Relaxed surfaces of NdRhSn3 (I4mm)

Miller indices refer to the conventional cell with roughly a = 4.7 Å, c = 10.9 Å. A slab's termination, or an adsorbate's site, needn't be the most stable one. Unless it was free, the lattice is the bulk crystal's, which may come from another functional.

A (100) slab (3 Nd, 3 Rh and 9 Sn atoms), relaxed in RPBE:
15
Lattice="4.8243 0 0 0 11.1298 0 0 0 20.3443" pbc="T T F"
Sn 2.412 2.695 7.594
Sn 0 6.363 7.581
Sn 2.412 8.357 7.615
Rh 0 3.76 7.876
Nd 0 11.06 8.175
Sn 2.412 0.733 10.172
Sn 0 2.679 10.172
Nd 2.412 5.622 10.172
Sn 0 8.094 10.172
Rh 2.412 9.25 10.172
Nd 0 11.06 12.169
Rh 0 3.76 12.468
Sn 2.412 8.357 12.729
Sn 2.412 2.695 12.751
Sn 0 6.363 12.763

A (100) slab with H added as an adsorbate (1 H, 6 Nd, 6 Rh and 18 Sn atoms), relaxed in RPBE with the first 20 atoms held:
31
Lattice="9.6485 0 0 0 11.1298 0 0 0 20.3443" pbc="T T F"
Sn 2.412 2.695 6.344
Sn 7.236 2.695 6.344
Sn 0 6.363 6.331
Sn 4.824 6.363 6.331
Sn 2.412 8.357 6.365
Sn 7.236 8.357 6.365
Rh 0 3.76 6.626
Rh 4.824 3.76 6.626
Nd 0 11.06 6.925
Nd 4.824 11.06 6.925
Sn 2.412 0.733 8.922
Sn 7.236 0.733 8.922
Sn 0 2.679 8.922
Sn 4.824 2.679 8.922
Nd 2.412 5.622 8.922
Nd 7.236 5.622 8.922
Sn 0 8.094 8.922
Sn 4.824 8.094 8.922
Rh 2.412 9.25 8.922
Rh 7.236 9.25 8.922
Nd 0 10.982 10.916
Nd 4.824 11.116 10.933
Rh 4.824 3.728 11.24
Rh 0 3.758 11.311
Sn 2.413 2.679 11.543
Sn 7.235 2.679 11.543
Sn 0 6.341 11.495
Sn 4.824 6.319 11.504
Sn 2.417 8.334 11.475
Sn 7.231 8.334 11.475
H 0 3.805 12.925

A (100) slab with H added as an adsorbate (1 H, 6 Nd, 6 Rh and 18 Sn atoms), relaxed in RPBE with the first 20 atoms held:
31
Lattice="9.6485 0 0 0 11.1298 0 0 0 20.3443" pbc="T T F"
Sn 2.412 2.695 6.344
Sn 7.236 2.695 6.344
Sn 0 6.363 6.331
Sn 4.824 6.363 6.331
Sn 2.412 8.357 6.365
Sn 7.236 8.357 6.365
Rh 0 3.76 6.626
Rh 4.824 3.76 6.626
Nd 0 11.06 6.925
Nd 4.824 11.06 6.925
Sn 2.412 0.733 8.922
Sn 7.236 0.733 8.922
Sn 0 2.679 8.922
Sn 4.824 2.679 8.922
Nd 2.412 5.622 8.922
Nd 7.236 5.622 8.922
Sn 0 8.094 8.922
Sn 4.824 8.094 8.922
Rh 2.412 9.25 8.922
Rh 7.236 9.25 8.922
Nd 4.824 11.024 10.918
Nd 0 0.07 10.999
Rh 4.824 3.876 11.172
Rh 0 3.509 11.342
Sn 2.532 2.66 11.526
Sn 7.117 2.66 11.526
Sn 0 6.168 11.522
Sn 4.824 6.451 11.533
Sn 2.288 8.337 11.463
Sn 7.36 8.337 11.463
H 0 2.254 12.421

A (100) slab with CH3 added as an adsorbate (1 C, 3 H, 6 Nd, 6 Rh and 18 Sn atoms), relaxed in RPBE with the first 20 atoms held:
34
Lattice="9.6485 0 0 0 11.1298 0 0 0 20.3443" pbc="T T F"
Sn 2.412 2.695 6.344
Sn 7.236 2.695 6.344
Sn 0 6.363 6.331
Sn 4.824 6.363 6.331
Sn 2.412 8.357 6.365
Sn 7.236 8.357 6.365
Rh 0 3.76 6.626
Rh 4.824 3.76 6.626
Nd 0 11.06 6.925
Nd 4.824 11.06 6.925
Sn 2.412 0.733 8.922
Sn 7.236 0.733 8.922
Sn 0 2.679 8.922
Sn 4.824 2.679 8.922
Nd 2.412 5.622 8.922
Nd 7.236 5.622 8.922
Sn 0 8.094 8.922
Sn 4.824 8.094 8.922
Rh 2.412 9.25 8.922
Rh 7.236 9.25 8.922
Nd 4.824 10.962 10.896
Nd 0 0.089 11.066
Rh 4.824 4.023 11.096
Sn 2.606 2.707 11.435
Sn 7.043 2.707 11.435
Rh 0 3.302 11.452
Sn 0 6.009 11.501
Sn 2.199 8.32 11.462
Sn 7.45 8.32 11.462
Sn 4.824 6.578 11.566
C 0 1.88 13.176
H 0.899 1.249 13.35
H 8.75 1.249 13.35
H 0 2.601 14.005

A (100) slab with CH3 added as an adsorbate (1 C, 3 H, 6 Nd, 6 Rh and 18 Sn atoms), relaxed in RPBE with the first 20 atoms held:
34
Lattice="9.6485 0 0 0 11.1298 0 0 0 20.3443" pbc="T T F"
Sn 2.412 2.695 6.344
Sn 7.236 2.695 6.344
Sn 0 6.363 6.331
Sn 4.824 6.363 6.331
Sn 2.412 8.357 6.365
Sn 7.236 8.357 6.365
Rh 0 3.76 6.626
Rh 4.824 3.76 6.626
Nd 0 11.06 6.925
Nd 4.824 11.06 6.925
Sn 2.412 0.733 8.922
Sn 7.236 0.733 8.922
Sn 0 2.679 8.922
Sn 4.824 2.679 8.922
Nd 2.412 5.622 8.922
Nd 7.236 5.622 8.922
Sn 0 8.094 8.922
Sn 4.824 8.094 8.922
Rh 2.412 9.25 8.922
Rh 7.236 9.25 8.922
Nd 4.824 10.986 10.907
Nd 0 0.089 11.046
Rh 4.824 3.897 11.162
Rh 0 3.412 11.438
Sn 2.564 2.623 11.452
Sn 7.085 2.623 11.452
Sn 0 6.073 11.496
Sn 4.824 6.476 11.526
Sn 2.253 8.313 11.459
Sn 7.395 8.313 11.459
H 0 1.282 13.43
C 0 2.399 13.384
H 0.888 2.706 13.954
H 8.761 2.706 13.954

A (100) slab with CH3 added as an adsorbate (1 C, 3 H, 6 Nd, 6 Rh and 18 Sn atoms), relaxed in RPBE with the first 20 atoms held:
34
Lattice="9.6485 0 0 0 11.1298 0 0 0 20.3443" pbc="T T F"
Sn 2.412 2.695 6.344
Sn 7.236 2.695 6.344
Sn 0 6.363 6.331
Sn 4.824 6.363 6.331
Sn 2.412 8.357 6.365
Sn 7.236 8.357 6.365
Rh 0 3.76 6.626
Rh 4.824 3.76 6.626
Nd 0 11.06 6.925
Nd 4.824 11.06 6.925
Sn 2.412 0.733 8.922
Sn 7.236 0.733 8.922
Sn 0 2.679 8.922
Sn 4.824 2.679 8.922
Nd 2.412 5.622 8.922
Nd 7.236 5.622 8.922
Sn 0 8.094 8.922
Sn 4.824 8.094 8.922
Rh 2.412 9.25 8.922
Rh 7.236 9.25 8.922
Nd 0 10.951 10.909
Nd 4.824 11.009 10.907
Rh 4.824 3.715 11.248
Rh 0 3.631 11.258
Sn 2.434 2.585 11.507
Sn 7.215 2.586 11.507
Sn 4.824 6.33 11.507
Sn 2.386 8.303 11.454
Sn 7.262 8.303 11.454
Sn -0.001 6.271 11.665
C 9.647 6.088 13.912
H 0.893 5.54 14.228
H 8.74 5.559 14.227
H 0.009 7.104 14.323

A (100) slab (6 Nd, 6 Rh and 18 Sn atoms), relaxed in RPBE with the first 20 atoms held:
30
Lattice="9.6485 0 0 0 11.1298 0 0 0 20.3443" pbc="T T F"
Sn 2.412 2.695 6.344
Sn 7.236 2.695 6.344
Sn 0 6.363 6.331
Sn 4.824 6.363 6.331
Sn 2.412 8.357 6.365
Sn 7.236 8.357 6.365
Rh 0 3.76 6.626
Rh 4.824 3.76 6.626
Nd 0 11.06 6.925
Nd 4.824 11.06 6.925
Sn 2.412 0.733 8.922
Sn 7.236 0.733 8.922
Sn 0 2.679 8.922
Sn 4.824 2.679 8.922
Nd 2.412 5.622 8.922
Nd 7.236 5.622 8.922
Sn 0 8.094 8.922
Sn 4.824 8.094 8.922
Rh 2.412 9.25 8.922
Rh 7.236 9.25 8.922
Nd 0 11.089 10.923
Nd 4.824 11.059 10.913
Rh 0 3.722 11.234
Rh 4.824 3.745 11.224
Sn 2.419 2.659 11.525
Sn 7.23 2.659 11.525
Sn 0 6.323 11.506
Sn 4.824 6.345 11.509
Sn 2.4 8.339 11.468
Sn 7.249 8.339 11.468
